Relaxed structures from a DFT study of interstitial H in amorphous In-Ga-Zn oxide (In:Ga:Zn = 1:2:1)

They can include metastable forms and reference structures, such as a clean host or a free molecule. Learned potentials proposed many of the starting structures, and made any amorphous part.

A periodic cell (Ga36HIn18O99Zn18, charge +1), relaxed in r2SCAN:
172
Lattice="12.8322 0 0 0 12.8322 0 0 0 12.8322" pbc="T T T"
Ga 2.217 12.158 0.006
Zn 7.481 1.463 0.107
Zn 2.095 2.315 0.051
O 6.748 7.985 0.16
O 11.862 9.089 0.37
O 9.456 7.1 0.479
O 8.748 10.147 0.457
O 4.529 0.165 0.717
Ga 10.112 2.764 0.702
O 5.849 10.352 0.671
O 10.59 12.438 0.651
O 12.459 6.292 0.794
O 4.276 8.095 0.846
O 7.701 12.499 0.754
O 6.293 2.718 0.988
O 4.287 5.275 1.058
O 1.517 3.687 1.173
O 1.61 7.759 1.233
O 2.908 10.779 1.174
In 12.45 0.138 1.391
O 1.661 0.662 1.381
O 11.735 2.199 1.358
Ga 7.353 9.373 1.377
O 7.297 5.527 1.51
Ga 4.615 11.36 1.593
Ga 9.196 11.683 1.653
Zn 4.995 1.614 1.987
In 5.568 6.81 1.95
Ga 2.262 9.291 2.049
Ga 7.295 3.793 2.116
O 8.965 2.947 2.224
Ga 0.026 3.409 2.192
Ga 11.827 9.454 2.15
Zn 3.151 4.218 2.255
Zn 8.801 6.598 2.288
In 0.342 6.566 2.745
O 7.34 8.035 2.737
O 10.557 10.687 2.73
O 0.665 9.874 2.887
O 7.614 10.595 2.936
O 8.786 0.172 3.03
O 3.674 2.521 2.989
Zn 2.139 1.334 3.139
O 12.131 4.78 3.147
O 11.502 7.904 3.108
O 4.841 11.12 3.418
O 2.077 5.382 3.451
O 3.265 8.723 3.5
O 12.338 12.787 3.46
O 5.925 0.798 3.674
Ga 9.194 1.776 3.799
O 0.598 2.48 3.814
O 6.569 3.766 3.789
O 4.871 6.194 3.815
Ga 7.252 12.261 3.762
O 9.511 6.052 3.955
Ga 7.599 9.193 4.214
Zn 3.054 6.886 4.337
Ga 11.243 11.49 4.271
O 10.662 2.611 4.52
Zn 10.671 4.576 4.48
Ga 10.385 7.58 4.522
Ga 4.406 9.576 4.627
O 2.349 0.275 4.742
Ga 12.019 1.348 4.67
Zn 0.636 9.367 4.811
Ga 5.9 5.148 4.881
O 0.955 7.394 4.85
In 4.317 12.607 4.856
Ga 6.193 2.212 5.02
In 1.298 4.148 4.977
O 10.391 0.043 5.143
O 9.148 8.848 5.054
O 8.014 1.889 5.251
O 6.108 9.096 5.293
O 11.849 10.29 5.494
O 7.462 11.703 5.488
O 5.574 3.709 6.049
O 12.478 4.969 5.969
O 3.815 7.966 6.011
O 4.125 10.813 5.98
O 6.63 6.383 6.061
O 5.105 1.08 6.237
O 11.128 7.421 6.198
O 2.711 5.339 6.334
Ga 0.003 6.784 6.345
Ga 1.705 0.906 6.363
O 12.695 1.009 6.351
O 2.103 2.725 6.403
O 9.492 4.447 6.507
O 1.359 9.716 6.649
In 9.175 12.22 6.642
Zn 8.989 2.647 6.766
Ga 5.539 7.704 6.772
Zn 6.723 10.545 6.892
Zn 9.752 8.809 6.957
Zn 8.225 5.807 7.061
Ga 2.786 10.666 7.215
Ga 2.784 6.995 7.251
Zn 11.216 4.52 7.376
Ga 2.845 3.944 7.524
O 2.35 12.446 7.51
O 8.663 10.422 7.639
In 12.502 10.401 7.632
O 9.332 1.111 7.88
Ga 5.9 3.58 7.851
O 1.06 7.005 7.92
Ga 5.278 0.598 8.031
O 10.992 11.825 8.003
O 8.731 7.414 8.067
O 6.232 8.906 8.066
O 4.345 6.837 8.248
In 11.606 0.936 8.251
O 6.068 11.804 8.251
O 6.571 1.932 8.367
O 7.027 4.873 8.407
O 11.108 9.083 8.521
O 11.604 3.014 8.561
O 4.257 3.619 8.601
O 3.344 9.984 8.846
O 11.458 5.673 8.925
O 0.776 1.305 9.081
O 1.794 4.26 9.097
Zn 5.2 10.411 9.249
Ga 7.527 8.261 9.275
O 4.075 0.7 9.42
In 9.822 10.628 9.417
Ga 0.444 3.011 9.488
O 0.593 11.168 9.516
In 10.343 7.338 9.55
In 8.046 1.24 9.687
In 2.149 12.664 9.665
O 8.872 3.133 9.803
In 0.475 5.934 9.89
Ga 7.752 4.584 10.031
Ga 4.777 6.922 10.012
Zn 3.463 3.978 10.341
O 6.574 7.109 10.336
In 10.634 4.017 10.441
O 8.941 8.866 10.394
O 9.128 5.776 10.532
O 8.811 12.255 10.546
O 11.37 0.845 10.574
Ga 2.619 9.648 10.559
H 12.295 0.687 10.807
O 12.676 4.005 10.897
O 6.141 10.043 10.885
O 3.955 8.363 11.017
O 4.139 5.615 11.099
O 6.565 0.742 11.243
Ga 12.734 10.683 11.218
O 10.903 10.8 11.206
O 11.585 7.081 11.281
O 1 9.188 11.332
O 3.036 11.31 11.256
In 4.495 0.97 11.458
O 1.473 6.636 11.496
O 2.315 0.863 11.641
O 6.905 4.558 11.641
Ga 10.19 12.828 11.749
O 3.899 2.94 11.916
In 7.179 11.502 11.886
In 7.785 6.398 12.173
O 9.316 1.691 12.261
Ga 5.29 8.963 12.269
Zn 10.105 9.178 12.307
Ga 0.274 7.758 12.511
Zn 5.278 4.157 12.574
O 10.296 4.338 12.586
O 0.396 11.831 12.569
In 3.1 6.629 12.723
Ga 10.906 6.07 12.783

A periodic cell (Ga36HIn18O99Zn18, charge +1), relaxed in HSE06:
172
Lattice="12.8322 0 0 0 12.8322 0 0 0 12.8322" pbc="T T T"
Ga 2.204 12.151 0
Zn 7.483 1.457 0.102
Zn 2.112 2.303 0.067
O 6.765 8 0.145
O 11.87 9.089 0.386
O 9.446 7.071 0.482
O 8.761 10.135 0.486
O 10.599 12.428 0.64
O 4.541 0.157 0.713
Ga 10.119 2.782 0.705
O 5.844 10.347 0.684
O 7.722 12.486 0.729
O 12.457 6.312 0.798
O 4.298 8.067 0.825
O 6.303 2.715 0.991
O 4.267 5.278 1.049
O 1.506 3.675 1.177
O 1.616 7.766 1.235
O 2.901 10.774 1.169
In 12.445 0.146 1.386
O 1.649 0.652 1.379
O 11.729 2.201 1.371
Ga 7.347 9.38 1.378
O 7.269 5.525 1.521
Ga 4.605 11.355 1.591
Ga 9.207 11.677 1.645
In 5.555 6.797 1.949
Zn 5.008 1.602 1.99
Ga 7.286 3.794 2.123
Ga 2.248 9.299 2.061
O 8.96 2.958 2.219
Ga 0.026 3.406 2.202
Ga 11.833 9.452 2.161
Zn 3.135 4.22 2.254
Zn 8.771 6.596 2.287
In 0.339 6.561 2.744
O 7.317 8.039 2.73
O 10.569 10.692 2.731
O 0.664 9.881 2.9
O 8.789 0.172 3.016
O 3.667 2.512 2.956
O 7.601 10.594 2.953
Zn 2.13 1.338 3.138
O 12.127 4.784 3.135
O 11.522 7.908 3.124
O 4.808 11.128 3.417
O 2.06 5.376 3.464
O 3.28 8.72 3.485
O 12.334 12.799 3.452
O 5.931 0.781 3.686
Ga 9.193 1.779 3.775
O 0.593 2.491 3.828
O 6.559 3.755 3.792
O 4.87 6.173 3.806
Ga 7.275 12.262 3.779
O 9.522 6.057 3.941
Ga 7.589 9.181 4.209
Zn 3.055 6.89 4.33
Ga 11.253 11.495 4.267
O 10.655 2.604 4.511
Zn 10.672 4.574 4.468
Ga 10.388 7.577 4.519
Ga 4.4 9.586 4.619
O 2.361 0.292 4.747
Ga 12.014 1.348 4.673
Zn 0.62 9.366 4.827
Ga 5.89 5.135 4.883
O 0.962 7.398 4.851
In 4.314 12.602 4.863
Ga 6.198 2.197 5.023
In 1.3 4.148 4.989
O 9.134 8.825 5.048
O 10.396 0.038 5.14
O 8.019 1.89 5.226
O 6.099 9.102 5.288
O 11.841 10.306 5.503
O 7.491 11.717 5.502
O 12.492 4.973 5.972
O 3.812 7.953 6.008
O 4.089 10.811 5.967
O 5.594 3.692 6.053
O 6.611 6.37 6.066
O 5.11 1.065 6.239
O 11.146 7.425 6.185
O 2.714 5.325 6.345
Ga 0.016 6.786 6.342
Ga 1.699 0.907 6.361
O 12.69 1.015 6.354
O 2.091 2.726 6.411
O 9.505 4.444 6.51
In 9.203 12.22 6.645
Zn 9.014 2.636 6.724
O 1.34 9.739 6.666
Ga 5.534 7.708 6.764
Zn 6.751 10.55 6.897
Zn 9.76 8.802 6.952
Zn 8.215 5.791 7.062
Ga 2.773 10.676 7.224
Ga 2.793 6.981 7.251
Zn 11.226 4.535 7.381
Ga 2.834 3.935 7.535
O 2.343 12.457 7.515
O 8.688 10.432 7.637
In 12.493 10.408 7.643
O 9.335 1.113 7.872
Ga 5.899 3.563 7.856
O 1.071 6.992 7.916
Ga 5.274 0.584 8.035
O 11.001 11.837 8.017
O 8.75 7.396 8.061
O 6.251 8.899 8.053
O 6.05 11.79 8.239
In 11.609 0.942 8.258
O 4.348 6.855 8.25
O 6.56 1.916 8.381
O 7.042 4.836 8.416
O 11.108 9.086 8.519
O 11.6 3.015 8.563
O 4.255 3.617 8.594
O 3.336 9.987 8.846
O 11.467 5.685 8.938
O 0.761 1.304 9.108
O 1.789 4.251 9.104
Zn 5.201 10.394 9.245
Ga 7.543 8.24 9.25
O 4.075 0.68 9.428
In 9.827 10.628 9.417
Ga 0.433 3.014 9.489
O 0.593 11.177 9.514
In 10.351 7.346 9.555
In 8.051 1.241 9.673
In 2.145 12.67 9.67
O 8.873 3.122 9.855
In 0.481 5.93 9.897
Ga 7.758 4.577 10.046
Ga 4.777 6.938 10.012
Zn 3.48 3.988 10.338
O 6.574 7.122 10.324
In 10.633 4.038 10.439
O 8.938 8.868 10.365
O 9.128 5.778 10.528
O 8.812 12.264 10.545
O 11.361 0.835 10.573
Ga 2.616 9.651 10.557
H 12.283 0.684 10.803
O 12.666 4.017 10.884
O 6.123 10.075 10.902
O 3.964 8.381 11.011
O 4.124 5.636 11.089
O 6.563 0.742 11.235
Ga 12.738 10.69 11.209
O 10.907 10.78 11.193
O 11.575 7.092 11.287
O 0.996 9.192 11.324
O 3.011 11.311 11.25
In 4.495 0.967 11.456
O 1.467 6.644 11.497
O 2.33 0.857 11.646
O 6.895 4.596 11.643
Ga 10.175 0.019 11.755
O 3.914 2.933 11.904
In 7.17 11.519 11.874
In 7.784 6.419 12.161
O 9.323 1.697 12.287
Ga 5.3 8.966 12.269
Zn 10.124 9.204 12.315
Ga 0.275 7.767 12.515
Zn 5.279 4.153 12.586
O 10.323 4.34 12.579
O 0.387 11.837 12.566
In 3.099 6.635 12.713
Ga 10.91 6.078 12.784

A periodic cell (Ga36HIn18O99Zn18, charge -1), relaxed in r2SCAN:
172
Lattice="12.8322 0 0 0 12.8322 0 0 0 12.8322" pbc="T T T"
Ga 2.255 12.165 -0.001
Zn 7.523 1.492 0.076
Zn 2.131 2.323 0.066
O 6.808 8.028 0.134
O 11.87 9.091 0.312
O 9.528 7.075 0.441
O 8.771 10.166 0.437
O 10.611 12.464 0.584
O 4.524 0.158 0.709
O 5.865 10.359 0.652
O 7.713 12.523 0.737
O 12.436 6.308 0.753
O 4.339 8.058 0.835
Ga 10.082 2.772 0.915
O 6.331 2.699 1.016
O 4.293 5.266 1.057
O 1.505 3.692 1.163
O 1.616 7.769 1.207
O 2.924 10.757 1.151
In 12.464 0.131 1.37
O 1.673 0.665 1.376
O 11.739 2.177 1.44
Ga 7.371 9.389 1.366
Ga 4.626 11.349 1.574
Ga 9.223 11.724 1.6
O 7.281 5.508 1.725
Zn 5.028 1.599 1.999
In 5.588 6.768 1.998
Ga 2.251 9.294 2.05
Ga 11.845 9.469 2.095
Ga 0.041 3.408 2.215
Ga 7.264 3.764 2.222
Zn 3.154 4.215 2.246
Zn 8.839 6.565 2.247
O 8.949 2.954 2.383
In 0.315 6.56 2.719
O 7.356 8.05 2.715
O 10.592 10.725 2.67
O 3.663 2.503 2.941
O 0.662 9.868 2.888
O 7.609 10.611 2.913
O 8.797 0.186 2.993
Zn 2.134 1.333 3.147
O 12.123 4.778 3.147
O 11.521 7.935 3.071
O 2.05 5.385 3.416
O 4.806 11.086 3.392
O 3.256 8.693 3.482
O 12.363 12.801 3.45
O 5.93 0.77 3.684
Ga 7.274 12.274 3.743
O 0.627 2.5 3.832
Ga 9.254 1.699 3.921
O 6.454 3.686 3.86
O 4.834 6.142 3.858
O 9.564 6.067 3.935
Ga 7.606 9.204 4.186
Ga 11.259 11.504 4.237
Zn 3.012 6.87 4.34
O 10.719 2.607 4.543
Ga 10.401 7.606 4.486
Zn 10.692 4.586 4.559
Ga 4.39 9.545 4.625
Ga 12.077 1.355 4.688
O 2.319 0.282 4.756
Zn 0.568 9.27 4.827
In 4.283 12.588 4.798
O 0.92 7.33 4.944
In 1.252 4.213 4.986
Ga 5.851 5.1 4.965
O 9.166 8.889 5.005
O 10.366 0.057 5.085
Ga 6.187 2.201 5.128
O 8.015 1.846 5.301
O 6.119 9.112 5.264
O 11.825 10.305 5.47
O 7.503 11.7 5.464
O 12.42 4.955 5.98
O 6.659 6.407 6.018
O 3.853 7.994 5.985
O 4.121 10.81 5.951
O 11.145 7.526 6.148
O 4.996 1.08 6.189
O 5.667 3.712 6.212
O 2.742 5.351 6.302
Ga 1.714 0.929 6.405
O 12.701 0.932 6.366
O 2.068 2.759 6.385
O 9.49 4.427 6.481
Ga 12.751 6.74 6.561
O 1.352 9.794 6.613
In 9.203 12.234 6.637
Ga 5.577 7.712 6.741
Zn 8.918 2.655 6.849
Zn 9.784 8.84 6.92
Zn 6.731 10.559 6.853
Zn 8.228 5.799 7.057
Ga 2.829 7.016 7.214
Ga 2.796 10.689 7.206
Ga 2.864 3.956 7.496
Zn 11.148 4.479 7.458
O 2.458 12.483 7.52
O 8.666 10.431 7.63
In 12.499 10.402 7.62
O 9.37 1.092 7.876
O 1.182 7.111 7.949
Ga 5.237 0.59 7.968
O 8.749 7.454 8.002
O 6.249 8.93 8.026
O 10.999 11.819 7.995
O 6.669 1.807 8.108
Ga 5.987 3.565 8.096
O 4.398 6.829 8.205
O 6.026 11.793 8.199
In 11.644 0.91 8.356
O 7.171 4.907 8.424
O 11.73 6.027 8.465
O 11.116 9.091 8.528
O 11.627 3.008 8.55
O 4.229 3.546 8.578
O 3.352 9.952 8.816
O 0.891 1.374 8.957
O 1.811 4.319 9.078
Ga 7.56 8.273 9.21
Zn 5.203 10.407 9.231
O 4.127 0.712 9.433
Ga 0.476 3.053 9.428
In 9.831 10.608 9.406
In 10.343 7.23 9.478
O 0.61 11.223 9.489
In 7.979 1.178 9.609
In 2.166 12.718 9.674
O 8.882 3.022 9.836
In 0.443 5.947 9.88
H 6.259 3.325 10.04
Ga 4.779 6.948 9.977
Ga 7.705 4.422 10.147
Zn 3.546 3.979 10.323
O 6.554 7.216 10.305
O 8.968 8.834 10.397
O 11.254 1.069 10.518
O 9.128 5.765 10.478
Ga 2.62 9.644 10.528
O 8.805 12.233 10.537
In 10.681 3.143 10.806
O 12.62 4.007 10.834
O 6.131 10.071 10.873
O 3.953 8.37 11.014
O 4.191 5.63 11.077
O 6.588 0.722 11.244
O 11.638 7.014 11.183
Ga 12.776 10.722 11.19
O 10.943 10.872 11.169
O 3.018 11.307 11.226
O 0.985 9.176 11.264
In 4.543 1.042 11.456
O 1.498 6.613 11.491
Ga 10.288 0.004 11.646
O 2.369 0.877 11.648
O 7.059 4.718 11.871
In 7.198 11.506 11.878
O 3.928 2.988 11.958
In 7.891 6.586 12
O 9.385 1.772 12.345
Ga 5.321 8.953 12.251
Zn 10.114 9.184 12.276
Ga 0.288 7.743 12.478
Zn 5.367 4.199 12.56
O 0.445 11.765 12.619
O 10.374 4.242 12.665
Ga 10.929 5.988 12.651
In 3.131 6.622 12.709

A periodic cell (Ga36HIn18O99Zn18, charge -1), relaxed in HSE06:
172
Lattice="12.8322 0 0 0 12.8322 0 0 0 12.8322" pbc="T T T"
Zn 7.523 1.485 0.076
Zn 2.145 2.309 0.08
O 6.84 8.059 0.106
O 11.867 9.088 0.323
O 9.514 7.03 0.457
O 8.783 10.162 0.463
O 10.618 12.462 0.577
O 4.535 0.152 0.708
O 5.859 10.355 0.663
O 7.727 12.511 0.719
O 12.44 6.32 0.756
O 4.372 8.023 0.812
Ga 10.087 2.778 0.919
O 6.34 2.696 1.024
O 4.27 5.267 1.048
O 2.918 10.752 1.146
O 1.49 3.678 1.165
O 1.622 7.777 1.202
In 12.459 0.136 1.37
O 1.66 0.653 1.375
Ga 7.366 9.394 1.366
O 11.734 2.175 1.452
Ga 4.616 11.345 1.572
Ga 9.232 11.723 1.592
O 7.247 5.494 1.749
Zn 5.04 1.585 2.006
In 5.566 6.747 2.007
Ga 2.238 9.3 2.056
Ga 11.846 9.465 2.102
Ga 0.038 3.405 2.224
Ga 7.258 3.752 2.238
Zn 3.134 4.216 2.241
Zn 8.806 6.553 2.252
O 8.945 2.948 2.379
In 0.309 6.551 2.716
O 7.326 8.047 2.704
O 10.602 10.73 2.67
O 3.655 2.497 2.907
O 0.659 9.876 2.891
O 7.595 10.6 2.931
O 8.796 0.177 2.986
Zn 2.128 1.337 3.143
O 12.111 4.78 3.13
O 11.54 7.937 3.086
O 2.03 5.377 3.426
O 4.78 11.093 3.392
O 12.357 12.81 3.446
O 3.274 8.688 3.461
O 5.936 0.753 3.698
O 0.625 2.51 3.844
Ga 7.286 12.263 3.756
Ga 9.257 1.688 3.911
O 6.448 3.67 3.871
O 4.826 6.114 3.858
O 9.572 6.071 3.928
Ga 7.594 9.18 4.179
Ga 11.26 11.512 4.233
Zn 3.01 6.874 4.331
O 10.716 2.599 4.534
Ga 10.406 7.602 4.486
Zn 10.692 4.583 4.552
Ga 4.384 9.55 4.615
Ga 12.078 1.357 4.689
O 2.338 0.299 4.757
Zn 0.556 9.285 4.834
In 4.287 12.581 4.809
O 0.935 7.347 4.928
In 1.266 4.205 4.999
Ga 5.841 5.082 4.974
O 9.15 8.86 5.002
O 10.363 0.058 5.081
Ga 6.196 2.184 5.139
O 8.025 1.85 5.292
O 6.11 9.115 5.26
O 11.812 10.321 5.474
O 7.521 11.719 5.478
O 4.081 10.803 5.934
O 12.447 4.97 5.976
O 6.642 6.395 6.021
O 3.852 7.982 5.979
O 11.168 7.53 6.138
O 5.008 1.063 6.194
O 5.683 3.693 6.219
O 2.752 5.336 6.309
Ga 1.713 0.925 6.398
O 12.703 0.936 6.364
O 2.064 2.756 6.397
O 9.518 4.434 6.48
Ga 12.782 6.756 6.527
O 1.328 9.82 6.624
In 9.216 12.249 6.641
Ga 5.575 7.716 6.734
Zn 8.955 2.657 6.818
Zn 9.794 8.838 6.915
Zn 6.757 10.561 6.857
Zn 8.226 5.791 7.052
Ga 2.839 7.002 7.211
Ga 2.783 10.694 7.213
Ga 2.859 3.949 7.508
Zn 11.177 4.506 7.459
O 2.452 12.489 7.523
O 8.688 10.449 7.623
In 12.487 10.415 7.628
O 9.368 1.102 7.876
O 1.189 7.098 7.927
Ga 5.233 0.573 7.977
O 8.769 7.443 7.998
O 6.271 8.92 8.016
O 11.004 11.836 8.003
O 6.657 1.785 8.136
Ga 5.993 3.547 8.104
O 4.4 6.849 8.207
O 5.99 11.768 8.179
In 11.646 0.916 8.365
O 7.193 4.874 8.418
O 11.635 3.006 8.532
O 11.733 6.033 8.501
O 11.113 9.106 8.526
O 4.234 3.554 8.575
O 3.339 9.948 8.815
O 0.874 1.366 8.984
O 1.808 4.311 9.08
Ga 7.576 8.252 9.194
Zn 5.2 10.38 9.225
O 4.123 0.698 9.442
Ga 0.472 3.053 9.414
In 9.83 10.618 9.399
In 10.352 7.242 9.486
O 0.607 11.232 9.484
In 7.987 1.201 9.618
In 2.163 12.721 9.677
O 8.889 3.028 9.879
In 0.438 5.937 9.896
H 6.262 3.322 10.047
Ga 4.777 6.964 9.977
Ga 7.716 4.438 10.152
Zn 3.572 3.985 10.324
O 6.55 7.231 10.296
O 8.97 8.851 10.371
O 11.24 1.078 10.519
O 9.111 5.798 10.474
Ga 2.613 9.644 10.527
O 8.801 12.247 10.536
In 10.694 3.137 10.817
O 12.616 4.002 10.818
O 6.113 10.104 10.887
O 3.959 8.387 11.01
O 4.174 5.651 11.067
O 6.582 0.725 11.242
O 11.63 7.015 11.195
Ga 12.779 10.735 11.18
O 10.944 10.877 11.155
O 2.988 11.306 11.219
O 0.976 9.183 11.258
In 4.54 1.036 11.456
O 1.494 6.624 11.488
Ga 10.276 0.018 11.649
O 2.38 0.869 11.654
O 7.045 4.748 11.861
In 7.188 11.522 11.87
O 3.94 2.978 11.951
In 7.891 6.601 11.995
Ga 5.336 8.956 12.248
Zn 10.129 9.235 12.267
O 9.39 1.771 12.362
Ga 0.286 7.75 12.479
Zn 5.37 4.194 12.575
O 0.432 11.771 12.615
O 10.402 4.235 12.661
Ga 10.93 5.992 12.663
In 3.131 6.629 12.698
Ga 2.24 12.157 12.826

A periodic cell (Ga36HIn18O99Zn18, charge -1), relaxed in r2SCAN:
172
Lattice="12.8322 0 0 0 12.8322 0 0 0 12.8322" pbc="T T T"
Ga 2.263 12.15 0.011
Zn 2.174 2.3 0.107
O 6.872 7.945 0.185
O 11.859 9.092 0.345
O 9.557 7.058 0.51
O 8.783 10.173 0.473
O 7.745 12.6 0.525
O 5.903 10.292 0.565
O 10.626 12.539 0.591
O 4.549 0.158 0.752
O 12.485 6.318 0.795
O 4.384 7.989 0.796
O 6.417 2.68 0.969
Ga 10.142 2.783 0.953
O 4.369 5.218 1.07
O 2.968 10.743 1.135
O 1.591 3.721 1.173
O 1.643 7.791 1.225
In 12.488 0.155 1.389
O 1.7 0.663 1.417
O 11.827 2.225 1.432
Ga 7.405 9.345 1.401
Ga 4.685 11.323 1.53
Ga 9.198 11.829 1.548
O 7.387 5.468 1.565
Zn 5.108 1.601 1.974
In 5.652 6.742 1.961
Ga 2.238 9.33 2.061
Ga 11.806 9.511 2.117
Ga 0.111 3.468 2.211
Ga 7.371 3.717 2.171
Zn 3.215 4.226 2.305
Zn 8.92 6.553 2.301
O 9.041 2.94 2.43
O 10.561 10.786 2.667
In 0.324 6.619 2.771
O 7.401 8.001 2.751
O 0.647 9.898 2.883
O 7.554 10.573 2.931
O 8.708 0.198 2.965
O 3.753 2.51 2.953
O 11.483 7.973 3.098
Zn 2.209 1.364 3.161
O 12.176 4.804 3.182
O 2.098 5.421 3.444
O 4.841 11.106 3.375
O 12.303 0.029 3.469
O 3.262 8.722 3.481
O 5.942 0.789 3.691
O 0.701 2.552 3.838
O 6.56 3.741 3.809
O 4.895 6.187 3.822
Ga 7.237 12.235 3.766
Ga 9.302 1.618 4.016
O 9.585 6.074 4.001
Ga 7.591 9.178 4.219
Zn 3.059 6.903 4.343
Ga 11.196 11.563 4.252
Ga 10.405 7.639 4.546
O 10.753 2.618 4.59
Zn 10.72 4.588 4.582
Ga 4.408 9.569 4.612
Ga 12.172 1.441 4.677
O 2.344 0.325 4.784
Zn 0.559 9.324 4.824
In 4.303 12.606 4.817
Ga 5.927 5.148 4.897
O 0.882 7.369 4.936
In 1.267 4.268 5.024
O 10.238 0.08 5.088
Ga 6.216 2.211 5.054
O 9.139 8.893 5.067
O 6.104 9.093 5.281
O 8.029 1.888 5.36
O 11.812 10.356 5.449
O 7.418 11.72 5.51
O 4.124 10.817 5.944
O 12.411 4.994 6.004
O 3.85 7.98 5.988
O 5.59 3.735 6.074
O 6.665 6.403 6.056
O 5.056 1.106 6.192
O 11.119 7.559 6.215
O 12.718 0.92 6.349
O 2.725 5.373 6.334
Ga 1.732 0.949 6.45
O 2.086 2.783 6.431
O 9.452 4.486 6.556
Ga 12.742 6.783 6.579
O 1.343 9.844 6.598
In 9.104 12.315 6.699
Ga 5.579 7.723 6.776
Zn 6.688 10.587 6.94
Zn 8.91 2.711 6.957
Zn 9.688 8.859 6.997
Zn 8.239 5.899 7.126
Ga 2.83 7.038 7.244
Ga 2.806 10.699 7.215
Ga 2.87 3.989 7.539
Zn 11.129 4.535 7.5
O 2.524 12.5 7.533
In 12.479 10.465 7.586
O 8.616 10.494 7.678
Ga 5.943 3.635 7.877
Ga 5.18 0.673 7.993
O 9.291 1.135 7.971
O 1.176 7.131 7.963
O 10.968 11.872 7.953
O 6.253 8.916 8.062
O 6.579 1.942 8.246
O 4.403 6.84 8.225
O 8.688 7.514 8.164
In 11.624 0.943 8.347
O 5.868 11.815 8.278
O 7.109 4.882 8.444
O 11.685 3.03 8.496
O 11.717 6.065 8.524
O 11.106 9.16 8.516
O 4.301 3.761 8.609
O 3.332 9.905 8.808
O 0.9 1.373 8.933
O 1.832 4.314 9.123
Zn 5.191 10.246 9.284
O 4.041 0.977 9.409
Ga 0.485 3.046 9.42
In 9.852 10.68 9.414
In 10.382 7.341 9.53
Ga 7.492 8.368 9.488
O 0.589 11.27 9.455
O 9.034 3.223 9.675
In 2.183 12.745 9.685
In 7.938 1.404 9.818
In 0.439 5.95 9.923
Ga 7.959 4.663 10.035
Ga 4.818 6.859 9.996
H 5.87 12.226 9.984
Zn 3.494 3.949 10.362
O 6.607 6.997 10.357
O 11.283 1.086 10.5
O 9.094 8.897 10.493
Ga 2.613 9.601 10.526
O 9.215 5.897 10.612
O 8.809 12.236 10.558
O 6.452 9.655 10.714
O 12.646 3.996 10.845
In 10.717 3.141 10.868
O 5.694 12.162 10.948
O 4.021 8.378 10.965
O 4.179 5.591 11.123
O 11.691 7.036 11.226
Ga 12.814 10.77 11.171
O 10.985 10.938 11.18
O 2.916 11.283 11.198
O 0.963 9.178 11.251
In 4.589 1.003 11.483
O 1.528 6.637 11.509
Ga 10.313 0.016 11.63
O 7.049 4.506 11.639
O 2.399 0.861 11.688
In 7.358 11.253 11.847
O 3.965 2.951 11.957
In 7.884 6.338 12.231
Ga 5.398 8.82 12.219
O 9.488 1.85 12.323
Zn 10.141 9.195 12.261
Zn 7.504 1.549 12.538
Ga 0.31 7.771 12.503
Zn 5.405 4.131 12.567
O 10.38 4.288 12.712
Ga 10.971 6.02 12.692
O 0.453 11.757 12.659
In 3.125 6.55 12.763
